Relaxed surfaces of Fe3V6Re (R-3m)

Miller indices refer to the conventional cell with roughly a = 4.1 Å, c = 25.3 Å. A slab's termination, or an adsorbate's site, needn't be the most stable one. Unless it was free, the lattice is the bulk crystal's, which may come from another functional.

A (0001) slab (6 Fe, 2 Re and 12 V atoms, net moment 1.8 μB), relaxed in r2SCAN with the first 10 atoms held:
20
Lattice="4.1499 0 0 -2.0749 3.5939 0 0 0 30.8676" pbc="T T F"
Re 2.075 1.198 11.566
V 0 0 12.453
V 0 2.396 13.359
V 2.075 1.198 14.231
Fe 0 0 15.015
Fe 0 2.396 15.853
Fe 2.075 1.198 16.691
V 0 0 17.474
V 0 2.396 18.347
V 2.075 1.198 19.252
Fe 0 0 7.435
Fe 0 2.396 8.203
V 2.075 1.198 8.818
V 0 0 9.783
V 0 2.396 10.674
Re 0 0 20.141
V 0 2.396 21.024
V 2.075 1.198 21.972
V 0 0 22.794
Fe 0 2.396 23.449

A (0001) slab (6 Fe, 2 Re and 12 V atoms, net moment 2.8 μB), relaxed in r2SCAN with the first 9 atoms held:
20
Lattice="4.1499 0 0 -2.0749 3.5939 0 0 0 30.833" pbc="T T F"
V 0 2.396 12.301
Re 2.075 1.198 13.188
V 0 0 14.075
V 0 2.396 14.98
V 2.075 1.198 15.853
Fe 0 0 16.636
Fe 0 2.396 17.474
Fe 2.075 1.198 18.312
V 0 0 19.096
V 0 2.396 7.332
Fe 2.075 1.198 8.089
Fe 0 0 8.757
Fe 0 2.396 9.698
V 2.075 1.198 10.501
V 0 0 11.393
V 0 2.396 20.006
V 2.075 1.198 20.884
Re 0 0 21.768
V 0 2.396 22.544
V 2.075 1.198 23.481

A (10-11) slab (18 Fe, 6 Re and 36 V atoms), relaxed in r2SCAN:
60
Lattice="4.1499 0 0 0 17.3121 0 0 0 25.238" pbc="T T F"
Fe 2.075 8.717 7.506
V 2.075 6.011 7.6
V 0 14.82 7.631
V 2.075 3.444 8.076
V 0 12.111 8.061
Fe 2.075 0.918 8.526
Fe 0 9.663 8.533
V 0 7.22 8.693
V 2.075 15.802 8.859
Re 0 4.588 9.028
Re 2.075 13.226 9.034
V 0 1.958 9.395
V 2.075 10.642 9.387
Fe 2.075 8.136 9.782
Fe 0 16.82 9.768
V 2.075 5.605 10.081
V 0 14.267 10.081
V 2.075 2.992 10.45
V 0 11.654 10.475
Fe 2.075 0.499 10.858
Fe 0 9.149 10.864
V 0 6.672 11.171
V 2.075 15.324 11.181
V 0 4.037 11.547
V 2.075 12.693 11.54
Fe 0 1.514 11.881
Fe 2.075 10.165 11.888
V 2.075 7.709 12.259
V 0 16.371 12.261
Re 2.075 5.074 12.62
Re 0 13.73 12.619
V 2.075 2.439 12.98
V 0 11.09 12.978
Fe 0 8.634 13.359
Fe 2.075 17.295 13.351
V 0 6.111 13.692
V 2.075 14.767 13.699
V 0 3.476 14.068
V 2.075 12.136 14.058
Fe 0 0.999 14.376
Fe 2.075 9.649 14.381
V 2.075 7.156 14.789
V 0 15.807 14.764
V 2.075 4.543 15.159
V 0 13.193 15.158
Fe 2.075 2.012 15.457
Fe 0 10.64 15.471
V 0 8.19 15.845
V 2.075 16.818 15.853
Re 0 5.56 16.212
Re 2.075 14.234 16.205
V 2.075 11.658 16.379
V 0 2.928 16.547
Fe 0 0.485 16.706
Fe 2.075 9.23 16.713
V 2.075 6.704 17.163
V 0 15.349 17.178
V 2.075 4.138 17.64
V 0 12.64 17.608
Fe 2.075 1.432 17.733

A (10-17) slab (24 Fe, 8 Re and 48 V atoms), relaxed in r2SCAN with the first 30 atoms held:
80
Lattice="4.1499 0 0 0 23.9845 0 0 0 24.6134" pbc="T T F"
V 0 3.243 10.545
V 2.075 15.236 10.545
V 2.075 4.705 10.791
V 0 16.697 10.791
Fe 0 6.103 11.099
Fe 2.075 18.095 11.099
Fe 2.075 7.539 11.37
Fe 0 19.532 11.37
Fe 0 8.976 11.64
Fe 2.075 20.968 11.64
V 2.075 10.374 11.949
V 0 22.366 11.949
V 0 11.835 12.195
V 2.075 23.827 12.195
V 0 1.328 12.418
V 2.075 13.32 12.418
Re 2.075 2.8 12.654
Re 0 14.792 12.654
V 0 4.272 12.891
V 2.075 16.264 12.891
V 2.075 5.757 13.114
V 0 17.749 13.114
V 0 7.218 13.36
V 2.075 19.21 13.36
Fe 2.075 8.616 13.669
Fe 0 20.608 13.669
Fe 0 10.052 13.939
Fe 2.075 22.045 13.939
Fe 2.075 11.489 14.209
Fe 0 23.481 14.209
V 2.075 8.274 7.391
V 0 20.266 7.391
Re 0 9.757 7.628
Re 2.075 21.749 7.628
V 2.075 11.18 7.79
V 0 23.173 7.79
V 2.075 0.672 7.93
V 0 12.665 7.93
V 0 2.308 8.263
V 2.075 14.301 8.263
Fe 2.075 3.69 8.619
Fe 0 15.682 8.619
Fe 0 5.147 8.741
Fe 2.075 17.139 8.741
Fe 2.075 6.473 9.121
Fe 0 18.465 9.121
V 0 7.834 9.323
V 2.075 19.826 9.323
V 2.075 9.298 9.612
V 0 21.29 9.612
V 0 10.794 9.826
V 2.075 22.787 9.826
Re 0 0.287 10.064
Re 2.075 12.28 10.064
V 2.075 1.752 10.318
V 0 13.744 10.318
V 2.075 0.88 14.486
V 0 12.872 14.486
V 0 2.381 14.763
V 2.075 14.373 14.763
V 2.075 3.871 15.014
V 0 15.863 15.014
Re 0 5.33 15.256
Re 2.075 17.323 15.256
V 2.075 6.795 15.38
V 0 18.787 15.38
V 0 8.196 15.726
V 2.075 20.188 15.726
V 2.075 9.743 15.925
V 0 21.735 15.925
Fe 0 11.121 16.176
Fe 2.075 23.113 16.176
Fe 0 0.501 16.513
Fe 2.075 12.493 16.513
Fe 2.075 1.905 16.638
Fe 0 13.897 16.638
V 0 3.244 16.958
V 2.075 15.237 16.958
V 2.075 5.022 17.226
V 0 17.015 17.226

A (10-14) slab (24 Fe, 8 Re and 48 V atoms), relaxed in r2SCAN:
80
Lattice="4.1499 0 0 0 19.6422 0 0 0 26.5718" pbc="T T F"
V 0 1.051 7.417
V 0 5.725 7.404
V 0 10.873 7.417
V 0 15.546 7.404
V 2.075 7.144 8.007
V 2.075 16.965 8.007
Fe 2.075 2.361 8.108
Fe 2.075 12.182 8.108
Re 0 8.417 8.584
Re 0 18.238 8.584
Fe 0 3.54 8.694
Fe 0 13.361 8.694
V 2.075 9.767 9.144
V 2.075 19.588 9.144
Fe 2.075 4.846 9.151
Fe 2.075 14.667 9.151
V 0 1.319 9.767
V 0 6.111 9.823
V 0 11.14 9.767
V 0 15.932 9.823
V 2.075 7.451 10.44
V 2.075 17.272 10.44
V 2.075 2.7 10.458
V 2.075 12.521 10.458
Fe 0 3.976 11.129
V 0 8.831 11.073
Fe 0 13.797 11.129
V 0 18.652 11.073
Re 2.075 0.356 11.702
Fe 2.075 5.283 11.71
Re 2.075 10.177 11.702
Fe 2.075 15.104 11.71
V 0 1.712 12.348
Fe 0 6.582 12.328
V 0 11.533 12.348
Fe 0 16.403 12.328
V 2.075 3.089 12.96
V 2.075 7.834 12.989
V 2.075 12.91 12.96
V 2.075 17.656 12.989
V 0 4.44 13.583
V 0 9.186 13.612
V 0 14.261 13.583
V 0 19.007 13.612
V 2.075 0.742 14.224
Fe 2.075 5.693 14.244
V 2.075 10.563 14.224
Fe 2.075 15.514 14.244
Re 0 2.098 14.87
Fe 0 6.992 14.861
Re 0 11.919 14.87
Fe 0 16.813 14.861
Fe 2.075 8.299 15.443
Fe 2.075 18.12 15.443
V 2.075 3.444 15.499
V 2.075 13.265 15.499
V 0 4.824 16.132
V 0 9.575 16.114
V 0 14.645 16.132
V 0 19.396 16.114
V 2.075 6.164 16.748
V 2.075 15.985 16.748
V 2.075 1.135 16.805
V 2.075 10.956 16.805
V 0 2.507 17.428
Fe 0 7.429 17.421
V 0 12.329 17.428
Fe 0 17.25 17.421
Fe 2.075 8.735 17.878
Fe 2.075 18.556 17.878
Re 2.075 3.858 17.988
Re 2.075 13.679 17.988
Fe 0 0.092 18.463
Fe 0 9.913 18.463
V 0 5.131 18.565
V 0 14.952 18.565
V 2.075 1.402 19.155
V 2.075 6.55 19.168
V 2.075 11.223 19.155
V 2.075 16.371 19.168

A (01-12) slab (18 Fe, 6 Re and 36 V atoms), relaxed in r2SCAN:
60
Lattice="4.1499 0 0 0 17.8025 0 0 0 24.2676" pbc="T T F"
V 2.075 2.75 7.424
Fe 0 7.325 7.404
V 2.075 11.651 7.424
Fe 0 16.227 7.404
V 2.075 5.337 7.876
V 2.075 14.238 7.876
V 0 0.801 8.008
V 0 9.702 8.008
Fe 2.075 7.908 8.592
Fe 2.075 16.809 8.592
Re 0 3.434 8.674
Re 0 12.336 8.674
V 2.075 1.445 9.334
V 2.075 10.346 9.334
V 0 6.02 9.36
V 0 14.921 9.36
V 2.075 4.001 10.036
V 2.075 12.902 10.036
Fe 0 8.403 10.068
Fe 0 17.304 10.068
V 0 1.984 10.742
Fe 2.075 6.45 10.722
V 0 10.885 10.742
Fe 2.075 15.352 10.722
V 2.075 8.826 11.426
V 2.075 17.727 11.426
V 0 4.56 11.459
V 0 13.461 11.459
Re 2.075 2.516 12.134
Fe 0 6.967 12.134
Re 2.075 11.417 12.134
Fe 0 15.868 12.134
V 0 0.472 12.808
V 2.075 5.107 12.841
V 0 9.373 12.808
V 2.075 14.008 12.841
V 0 3.048 13.526
Fe 2.075 7.483 13.545
V 0 11.949 13.526
Fe 2.075 16.384 13.545
V 2.075 1.031 14.232
Fe 0 5.53 14.2
V 2.075 9.932 14.232
Fe 0 14.431 14.2
V 2.075 3.587 14.934
V 0 7.913 14.907
V 2.075 12.488 14.934
V 0 16.814 14.907
Re 0 1.597 15.594
Re 0 10.499 15.594
Fe 2.075 6.025 15.676
Fe 2.075 14.926 15.676
V 0 4.231 16.259
V 0 13.132 16.259
V 2.075 8.596 16.392
V 2.075 17.498 16.392
V 2.075 2.282 16.844
V 2.075 11.183 16.844
Fe 0 6.608 16.864
Fe 0 15.509 16.864

A (01-15) slab (24 Fe, 8 Re and 48 V atoms), relaxed in r2SCAN with the first 40 atoms held:
80
Lattice="4.1499 0 0 0 20.916 0 0 0 24.9691" pbc="T T F"
V 0 10.278 10.226
V 2.075 20.736 10.226
Re 0 1.975 10.271
V 2.075 4.131 10.315
Fe 0 6.175 10.282
Fe 2.075 8.234 10.26
Re 2.075 12.433 10.271
V 0 14.589 10.315
Fe 2.075 16.633 10.282
Fe 0 18.692 10.26
Fe 2.075 6.175 11.744
V 0 8.191 11.69
V 2.075 10.334 11.727
Fe 0 16.633 11.744
V 2.075 18.649 11.69
V 0 20.792 11.727
V 2.075 2.016 11.761
V 0 4.16 11.797
V 0 12.474 11.761
V 2.075 14.618 11.797
Fe 2.075 4.116 13.228
Fe 0 6.176 13.206
V 2.075 8.22 13.172
Re 0 10.375 13.217
Fe 0 14.574 13.228
Fe 2.075 16.634 13.206
V 0 18.678 13.172
Re 2.075 20.833 13.217
V 0 2.073 13.261
V 2.075 12.531 13.261
V 2.075 6.132 14.636
V 0 16.59 14.636
V 2.075 2.102 14.743
Fe 0 4.117 14.69
V 0 8.276 14.673
V 2.075 10.416 14.707
V 0 12.56 14.743
Fe 2.075 14.575 14.69
V 2.075 18.734 14.673
V 0 20.874 14.707
V 0 1.916 7.23
V 0 5.936 7.189
V 2.075 12.374 7.23
V 2.075 16.394 7.189
Fe 2.075 8.151 7.407
Fe 0 10.182 7.42
Fe 0 18.609 7.407
Fe 2.075 20.64 7.42
Re 2.075 4.188 7.481
Re 0 14.646 7.481
V 2.075 1.947 8.729
Fe 0 8.166 8.745
V 2.075 10.247 8.727
V 0 12.405 8.729
Fe 2.075 18.624 8.745
V 0 20.705 8.727
V 0 4.081 8.835
V 2.075 6.213 8.841
V 2.075 14.539 8.835
V 0 16.671 8.841
Fe 0 2.054 16.084
Fe 2.075 12.512 16.084
Fe 2.075 4.169 16.153
V 0 6.2 16.2
Re 2.075 8.315 16.197
V 0 10.445 16.242
Fe 0 14.627 16.153
V 2.075 16.658 16.2
Re 0 18.773 16.197
V 2.075 20.903 16.242
V 0 8.336 17.539
V 2.075 18.794 17.539
V 0 0.323 17.648
Fe 2.075 2.233 17.588
V 0 3.802 17.602
V 2.075 6.099 17.573
V 2.075 10.781 17.648
Fe 0 12.691 17.588
V 2.075 14.26 17.602
V 0 16.557 17.573
